Relaxed structures: P21/m HfS3(001) on Ia-3 Y2O3(110)

4 cells of HfS3(001) on 1 of Y2O3(110), with [120] along [1-1-1]; the film is strained by +4.2% and +3.9% in the plane and −2.2% along its normal. The learned potential PET-MAD placed the film on the substrate, for up to three pairs of terminations. DFT then relaxed up to 6 Å on each side of the interface, with the rest of the substrate held and the rest of the film rigid, and the same atoms of each slab alone.

The interface (24 Hf, 60 O, 72 S and 40 Y atoms), relaxed in r2SCAN+rVV10:
196
Lattice="9.167 0 0 -3.0557 8.6428 0 0 0 56" pbc="T T F"
O 3.828 2.338 6.632
O 0.858 4.26 6.569
Y 4.315 0.217 6.758
O 6.652 5.924 6.787
O 2.449 6.985 6.83
Y 1.542 2.227 6.937
Y 4.61 6.529 6.964
O -0.659 1.963 7.139
Y -1.24 4.171 7.111
O 2.268 0.02 7.176
Y 1.724 5.346 8.278
O 5.252 7.834 8.513
O 5.252 0.819 8.577
O 4.039 5.229 8.555
Y -1.715 7.266 8.588
Y 4.409 2.998 8.668
O 6.603 3.384 8.81
O -0.465 5.402 8.811
Y 7.477 1.26 8.915
O 2.087 3.108 8.854
O -0.732 8.544 10.225
O 2.057 6.441 10.299
Y 4.379 6.633 10.345
O -0.462 2.312 10.491
Y 4.58 0.002 10.578
Y -1.515 4.332 10.563
O 6.586 6.342 10.626
Y 1.736 2.026 10.795
O 4.054 2.213 10.795
O 6.852 0.077 10.887
Y -1.329 7.422 12.185
O 6.584 3.242 12.264
O -0.473 5.26 12.345
O 4.05 5.587 12.272
Y 7.838 1.361 12.428
Y 1.726 5.683 12.428
O 2.061 3.468 12.51
O 0.862 0.806 12.592
O 0.861 7.841 12.583
Y 4.385 3.381 12.671
O 3.917 8.638 13.98
Y 7.441 4.462 14.056
O -2.329 6.713 14.061
O 3.783 1.839 14.218
Y 1.528 2.161 14.299
Y 4.583 6.482 14.299
O -0.727 2.482 14.38
O 2.329 6.251 14.537
Y 1.726 8.502 14.542
O 5.25 4.326 14.618
Y 7.838 0.94 15.927
O 2.194 3.515 16.006
O -0.862 5.123 16.015
O 0.994 0.853 16.088
Y 4.385 2.96 16.17
Y -1.726 7.282 16.17
O 5.638 1.08 16.334
O 5.117 7.377 16.326
O 0.473 7.704 16.253
Y 1.329 5.542 16.413
O 5.385 4.231 17.722
O 8.173 2.119 17.804
Y 1.329 2.301 17.798
Y 4.583 0 18.041
Y -1.528 4.321 18.041
O 2.583 6.624 17.96
O 3.529 2.018 18.123
Y 4.782 6.342 18.285
O -2.061 6.524 18.279
O 0.727 4.412 18.361
O 0.995 1.242 19.748
Y 4.79 3.112 19.668
O 0.456 7.55 19.737
O 5.639 0.93 19.832
Y 7.83 1.361 19.889
Y 1.737 5.674 19.903
O 5.114 7.79 19.988
O 6.983 3.541 20.087
O 3.919 5.133 20.073
Y -1.752 7.698 20.123
Y 4.372 0.102 21.531
O 3.751 2.353 21.491
O 0.878 4.282 21.475
O 6.821 6.171 21.721
Y 1.509 2.133 21.808
O 2.306 6.784 21.849
Y 4.54 6.488 21.868
O 8.414 1.909 21.996
Y -1.347 4.184 22.114
O -0.871 8.623 22.138
Y 1.734 5.149 23.328
O 5.234 0.794 23.442
O 3.971 5.057 23.387
Y 4.341 2.94 23.523
Y -1.748 7.254 23.507
O 5.332 7.906 23.501
O 6.57 3.257 23.643
Y 7.291 1.163 23.686
O -0.384 5.608 23.738
O 2.084 2.987 23.767
S 2.248 6.48 26.242
S 3.471 1.656 26.341
S 8.393 2.117 26.308
S 0.373 3.84 26.343
S 5.276 4.271 26.343
S 6.475 5.956 26.286
S -0.813 8.629 26.267
S 3.463 8.158 26.355
Hf 1.319 1.906 27.824
Hf 7.415 4.051 27.815
Hf 4.372 6.204 27.814
Hf 1.313 8.356 27.819
S 5.893 1.885 28.687
S 2.836 4.051 28.684
S -0.219 6.208 28.677
S 5.898 8.368 28.683
S 2.84 0.802 29.624
S -0.223 2.961 29.63
S 5.899 5.137 29.632
S 2.834 7.28 29.626
Hf 7.421 0.804 30.494
Hf 4.366 2.964 30.494
Hf 1.31 5.125 30.494
Hf -1.746 7.286 30.494
S 0.389 0.575 31.994
S 5.291 1.052 32.012
S 6.5 2.736 31.994
S 2.236 3.213 32.012
S 3.445 4.897 31.994
S -0.82 5.373 32.012
S 0.389 7.057 31.994
S 5.291 7.534 32.012
S 2.728 0.644 35.011
S 7.639 1.115 35.032
S -0.328 2.804 35.011
S 4.584 3.276 35.032
S 5.784 4.965 35.011
S 1.528 5.437 35.032
S 2.728 7.126 35.011
S -1.528 7.597 35.032
Hf 0.607 0.888 36.532
Hf 6.718 3.048 36.532
Hf 3.663 5.209 36.532
Hf 0.607 7.37 36.532
S 5.188 0.887 37.404
S 2.132 3.047 37.404
S -0.924 5.208 37.404
S 5.188 7.369 37.404
S 8.246 1.969 38.34
S 5.19 4.129 38.34
S 2.135 6.29 38.34
S -0.921 8.451 38.34
Hf 3.659 1.965 39.214
Hf 0.603 4.126 39.214
Hf 6.715 6.286 39.214
Hf 3.659 8.447 39.214
S 4.585 0.052 40.732
S 5.794 1.736 40.714
S 1.529 2.213 40.732
S 2.738 3.897 40.714
S -1.527 4.374 40.732
S -0.318 6.058 40.714
S 4.585 6.535 40.732
S 5.794 8.219 40.714
S 8.133 1.805 43.731
S 5.077 3.966 43.731
S 2.021 6.126 43.731
S -1.034 8.287 43.731
S 6.933 0.116 43.752
S 3.877 2.277 43.752
S 0.821 4.437 43.752
S -2.235 6.598 43.752
Hf 6.012 2.049 45.252
Hf 2.956 4.21 45.252
Hf -0.1 6.37 45.252
Hf 6.012 8.531 45.252
S 1.427 2.048 46.119
S 7.539 4.209 46.119
S 4.483 6.37 46.119
S 1.427 8.53 46.119
S 7.54 0.971 47.051
S 4.484 3.131 47.051
S 1.428 5.292 47.051
S -1.627 7.453 47.051
Hf 2.954 0.968 47.924
Hf -0.101 3.128 47.924
Hf 6.01 5.289 47.924
Hf 2.954 7.45 47.924
S 5.082 0.739 49.426
S 0.832 1.205 49.441
S 2.026 2.9 49.426
S 6.943 3.366 49.441
S -1.029 5.06 49.426
S 3.888 5.527 49.441
S 5.082 7.221 49.426
S 0.832 7.687 49.441

The strained slab of P21/m HfS3(001) alone (24 Hf and 72 S atoms), relaxed in r2SCAN+rVV10:
96
Lattice="9.167 0 0 -3.0557 8.6428 0 0 0 38.4" pbc="T T F"
S 3.419 1.645 7.63
S 8.333 2.106 7.626
S 0.364 3.806 7.63
S 5.277 4.266 7.627
S 6.475 5.967 7.63
S 2.222 6.427 7.627
S 3.419 8.127 7.63
S -0.834 8.588 7.627
Hf 1.292 1.874 9.142
Hf 7.403 4.035 9.142
Hf 4.348 6.196 9.142
Hf 1.292 8.356 9.142
S 5.875 1.873 10.012
S 2.819 4.033 10.012
S -0.236 6.194 10.012
S 5.875 8.355 10.012
S 2.819 0.793 10.951
S -0.236 2.954 10.951
S 5.875 5.114 10.951
S 2.819 7.275 10.951
Hf 7.403 0.79 11.821
Hf 4.347 2.951 11.821
Hf 1.292 5.111 11.821
Hf -1.764 7.272 11.821
S 0.371 0.561 13.321
S 5.273 1.038 13.339
S 6.482 2.722 13.321
S 2.217 3.199 13.339
S 3.426 4.883 13.321
S -0.838 5.359 13.339
S 0.371 7.043 13.321
S 5.273 7.52 13.339
S 2.71 0.63 16.338
S -0.346 2.791 16.338
S 5.765 4.951 16.338
S 2.71 7.112 16.338
S 7.621 1.101 16.359
S 4.565 3.262 16.359
S 1.51 5.423 16.359
S -1.546 7.584 16.359
Hf 0.589 0.874 17.859
Hf 6.7 3.035 17.859
Hf 3.644 5.195 17.859
Hf 0.589 7.356 17.859
S 5.169 0.873 18.73
S 2.113 3.034 18.73
S -0.942 5.194 18.73
S 5.169 7.355 18.73
S 8.228 1.955 19.667
S 5.172 4.115 19.667
S 2.116 6.276 19.667
S -0.939 8.437 19.667
Hf 3.641 1.951 20.541
Hf 0.585 4.112 20.541
Hf 6.696 6.272 20.541
Hf 3.641 8.433 20.541
S 5.775 1.723 22.041
S 2.72 3.883 22.041
S -0.336 6.044 22.041
S 5.775 8.205 22.041
S 4.566 0.039 22.058
S 1.51 2.199 22.058
S 7.622 4.36 22.058
S 4.566 6.521 22.058
S 6.914 0.102 25.079
S 8.114 1.791 25.058
S 3.859 2.263 25.079
S 5.059 3.952 25.058
S 0.803 4.423 25.079
S 2.003 6.113 25.058
S -2.253 6.584 25.079
S -1.053 8.273 25.058
Hf 5.993 2.035 26.579
Hf 2.938 4.196 26.579
Hf -0.118 6.356 26.579
Hf 5.993 8.517 26.579
S 1.409 2.034 27.445
S 7.52 4.195 27.445
S 4.465 6.356 27.445
S 1.409 8.517 27.445
S 7.521 0.957 28.377
S 4.466 3.118 28.377
S 1.41 5.278 28.377
S -1.646 7.439 28.377
Hf 2.936 0.954 29.25
Hf -0.12 3.114 29.25
Hf 5.992 5.275 29.25
Hf 2.936 7.436 29.25
S 5.064 0.725 30.753
S 0.814 1.191 30.767
S 2.008 2.886 30.753
S 6.925 3.352 30.767
S -1.048 5.046 30.753
S 3.869 5.513 30.767
S 5.064 7.207 30.753
S 0.814 7.673 30.767

The interface (24 Hf, 60 O, 72 S and 40 Y atoms), relaxed in r2SCAN+rVV10:
196
Lattice="9.167 0 0 -3.0557 8.6428 0 0 0 56" pbc="T T F"
O 5.155 0.825 6.637
Y 1.737 5.123 6.684
O 3.927 5.138 6.724
O 5.423 8.007 6.65
O -0.431 5.522 6.847
Y 4.38 2.929 6.885
Y -1.753 7.263 6.898
O 2.05 3.072 6.97
O 6.492 3.27 7.032
Y 7.308 1.183 7.058
Y 4.395 6.605 8.263
O -0.757 8.548 8.263
O 2.039 6.404 8.393
O -0.489 2.272 8.547
Y -1.496 4.283 8.513
Y 1.501 8.625 8.58
O 6.604 6.33 8.669
O 6.793 0.095 8.916
Y 1.686 2.013 8.865
O 4.019 2.173 8.909
O 6.594 3.25 10.327
O 4.067 5.609 10.306
Y -1.328 7.403 10.279
O -0.473 5.261 10.411
Y 7.82 1.367 10.49
Y 1.728 5.679 10.509
O 2.052 3.471 10.576
O 0.85 0.788 10.665
Y 4.398 3.394 10.73
O 0.835 7.836 10.652
O 3.917 8.638 12.04
Y 7.441 4.462 12.116
O -2.329 6.713 12.121
O 3.783 1.839 12.277
Y 1.528 2.161 12.359
O -0.727 2.482 12.44
Y 4.583 6.482 12.359
O 2.329 6.251 12.597
Y 1.726 8.502 12.602
O 5.25 4.326 12.678
Y 7.838 0.94 13.987
O 0.994 0.853 14.148
O 2.194 3.515 14.066
O -0.862 5.123 14.075
Y 4.385 2.96 14.23
Y -1.726 7.282 14.23
O 0.473 7.704 14.313
O 5.638 1.08 14.394
O 5.117 7.377 14.385
Y 1.329 5.542 14.473
O 5.385 4.231 15.782
O 8.173 2.119 15.863
Y 1.329 2.301 15.858
O 2.583 6.624 16.02
Y 4.583 0 16.101
Y -1.528 4.321 16.101
O 3.529 2.018 16.183
Y 4.782 6.342 16.345
O -2.061 6.524 16.339
O 0.727 4.412 16.421
Y 4.782 3.101 17.729
O 0.994 1.265 17.817
O 0.473 7.563 17.809
O 5.638 0.939 17.89
Y 7.838 1.361 17.973
Y 1.726 5.683 17.973
O 6.973 3.52 18.128
O 3.917 5.128 18.136
O 5.117 7.789 18.055
Y -1.726 7.703 18.216
O 0.846 4.326 19.515
Y 4.381 0.149 19.598
O 3.787 2.395 19.596
Y 1.529 2.157 19.821
O 6.838 6.165 19.778
Y 4.589 6.496 19.834
O 2.331 6.818 19.909
O 8.443 1.928 20.093
Y -1.317 4.18 20.056
O -0.871 8.641 20.175
O 5.284 0.839 21.534
Y 1.75 5.3 21.475
O 4.04 5.195 21.592
O 5.24 7.843 21.586
Y 4.412 2.998 21.714
O 2.091 3.071 21.815
O 6.631 3.392 21.83
Y -1.749 7.283 21.804
O -0.475 5.406 21.887
Y 7.506 1.246 22.087
O -0.742 8.634 23.218
O 2.068 6.513 23.259
Y 4.34 6.694 23.283
Y -1.492 4.355 23.439
Y 4.621 0.025 23.452
O -0.348 2.455 23.497
Y 1.817 1.998 23.64
O 6.42 6.087 23.591
O 4.006 2.226 23.75
O 6.783 0.08 23.844
S 6.673 3.033 26.204
S 3.665 5.195 26.202
S -0.572 5.677 26.237
S 0.596 0.887 26.27
S 5.492 1.34 26.326
S 2.407 3.546 26.275
S 0.587 7.399 26.254
S 5.52 7.833 26.274
Hf 7.64 1.134 27.756
Hf 4.588 3.286 27.758
Hf 1.535 5.482 27.767
Hf -1.545 7.611 27.767
S 3.053 1.134 28.63
S -0.004 3.299 28.625
S 6.109 5.453 28.622
S 3.057 7.617 28.627
S -0.001 0.057 29.578
S 6.117 2.226 29.573
S 3.056 4.38 29.563
S -0.001 6.534 29.571
Hf 4.583 0.053 30.437
Hf 1.527 2.214 30.437
Hf -1.529 4.375 30.437
Hf 4.583 6.535 30.437
S 3.662 1.985 31.937
S 0.606 4.146 31.937
S 6.717 6.307 31.937
S 3.662 8.467 31.937
S 2.453 0.301 31.955
S -0.603 2.462 31.955
S 5.508 4.623 31.955
S 2.453 6.783 31.955
S 4.801 0.365 34.975
S 6.001 2.054 34.955
S 1.745 2.526 34.975
S 2.945 4.215 34.955
S -1.311 4.686 34.975
S -0.111 6.375 34.955
S 4.801 6.847 34.975
S 6.001 8.536 34.955
Hf 6.935 0.137 36.476
Hf 3.88 2.298 36.476
Hf 0.824 4.459 36.476
Hf -2.232 6.619 36.476
S 2.349 0.136 37.347
S -0.707 2.297 37.347
S 5.404 4.458 37.347
S 2.349 6.618 37.347
S 5.407 1.218 38.283
S 2.352 3.379 38.283
S -0.704 5.539 38.283
S 5.407 7.7 38.283
Hf 0.82 1.214 39.157
Hf 6.932 3.375 39.157
Hf 3.876 5.536 39.157
Hf 0.82 7.696 39.157
S 2.955 0.986 40.657
S 7.857 1.463 40.675
S -0.101 3.147 40.657
S 4.802 3.623 40.675
S 6.011 5.307 40.657
S 1.746 5.784 40.675
S 2.955 7.468 40.657
S -1.31 7.945 40.675
S 5.294 1.054 43.674
S 1.038 1.526 43.695
S 2.238 3.215 43.674
S 7.15 3.687 43.695
S -0.817 5.376 43.674
S 4.094 5.847 43.695
S 5.294 7.536 43.674
S 1.038 8.008 43.695
Hf 3.173 1.298 45.195
Hf 0.117 3.459 45.195
Hf 6.229 5.62 45.195
Hf 3.173 7.78 45.195
S 7.756 1.298 46.062
S 4.7 3.458 46.062
S 1.644 5.619 46.062
S -1.411 7.78 46.062
S 4.701 0.22 46.994
S 1.645 2.381 46.994
S -1.41 4.542 46.994
S 4.701 6.702 46.994
Hf 0.116 0.217 47.867
Hf 6.227 2.378 47.867
Hf 3.171 4.538 47.867
Hf 0.116 6.699 47.867
S 7.16 0.455 49.384
S 8.355 2.149 49.37
S 4.105 2.615 49.384
S 5.299 4.31 49.37
S 1.049 4.776 49.384
S 2.244 6.47 49.37
S -2.007 6.937 49.384
S -0.812 8.631 49.37
